Relaxed point defects in MgTiAl6Zn4O16 (R-3m)

Each is one defect in a periodic cell, named by the atoms that it adds and removes. Nearby atoms may have rearranged, and its site needn't be the most stable one. Unless it was free, the lattice is the bulk crystal's, which may come from another functional.

One O vacancy (Al18Mg3O47Ti3Zn12), relaxed in r2SCAN:
83
Lattice="8.6228 4.9784 0 0 -9.9568 0 -2.8743 -21.573 -9.523" pbc="T T T"
Mg -2.873 -31.508 -9.52
Mg 2.863 -21.579 -9.514
Zn 2.87 -24.892 -8.914
Zn -0.002 -19.903 -8.92
Zn 5.731 -19.908 -8.911
O -1.335 -25.788 -8.175
O 1.313 -25.791 -8.172
O 2.874 -23.099 -8.16
O -1.55 -20.803 -8.171
O 1.55 -20.804 -8.169
O 4.189 -20.81 -8.162
O -0.009 -18.115 -8.162
O 5.749 -18.115 -8.184
O 4.427 -15.827 -8.165
O -0.003 -23.23 -8.118
O 5.747 -23.238 -8.105
O 2.878 -18.249 -8.12
Al -0.008 -24.917 -7.204
Al -1.467 -22.383 -7.189
Al 1.456 -22.385 -7.197
Al 4.296 -22.387 -7.174
Al 2.866 -19.927 -7.18
Al -1.429 -17.409 -7.176
Al 1.415 -17.419 -7.183
Al 4.345 -17.406 -7.185
Al 5.753 -14.972 -7.174
O -0.004 -16.585 -6.13
O 5.759 -16.602 -6.127
O 2.867 -11.617 -6.125
O 0.008 -21.74 -6.046
O -1.579 -19.002 -6.025
O 1.601 -18.987 -6.027
O 4.172 -18.999 -6.035
O 2.874 -16.762 -6.041
O -1.29 -14.027 -6.05
O 1.285 -14.02 -6.046
O 4.457 -14.021 -6.032
O 5.747 -11.804 -6.021
Zn 2.884 -14.942 -5.351
Zn 0.025 -19.909 -5.349
Zn 5.757 -9.977 -5.346
Ti 0.003 -13.279 -4.798
Ti 2.946 -8.255 -4.756
Ti 5.748 -13.355 -4.75
Zn -0.015 -16.596 -4.18
Zn 2.868 -11.603 -4.177
Zn 6.163 -6.876 -4.086
O -0.076 -14.709 -3.5
O 4.441 -12.551 -3.498
O 1.202 -12.494 -3.5
O 7.024 -12.531 -3.492
O 2.871 -9.771 -3.496
O 1.595 -7.526 -3.505
O 4.202 -7.547 -3.513
O 5.762 -4.842 -3.509
O 2.838 -14.914 -3.402
O 5.737 -9.975 -3.386
O 0.011 -9.935 -3.39
Al 2.87 -6.6 -2.352
Al 0.036 -11.54 -2.306
Al 7.139 -9.196 -2.304
Al 1.423 -9.107 -2.347
Al 4.322 -9.135 -2.343
Al 4.277 -4.163 -2.348
Al 7.199 -4.151 -2.344
Al 1.43 -4.146 -2.337
Al 5.726 -1.656 -2.341
O -0.004 -8.421 -1.364
O 5.749 -8.429 -1.368
O 2.877 -8.275 -1.418
O 1.525 -5.726 -1.374
O 4.18 -5.733 -1.366
O 7.301 -5.739 -1.37
O 2.845 -3.44 -1.372
O -0.057 -3.286 -1.448
O 5.732 -3.331 -1.414
O 4.419 -0.76 -1.36
O 1.338 -10.691 -1.349
O 7.057 -0.789 -1.342
Zn 0 -6.646 -0.58
Zn 5.739 -6.629 -0.61
Zn 2.878 -1.655 -0.594
Mg 2.86 -4.978 -0.005
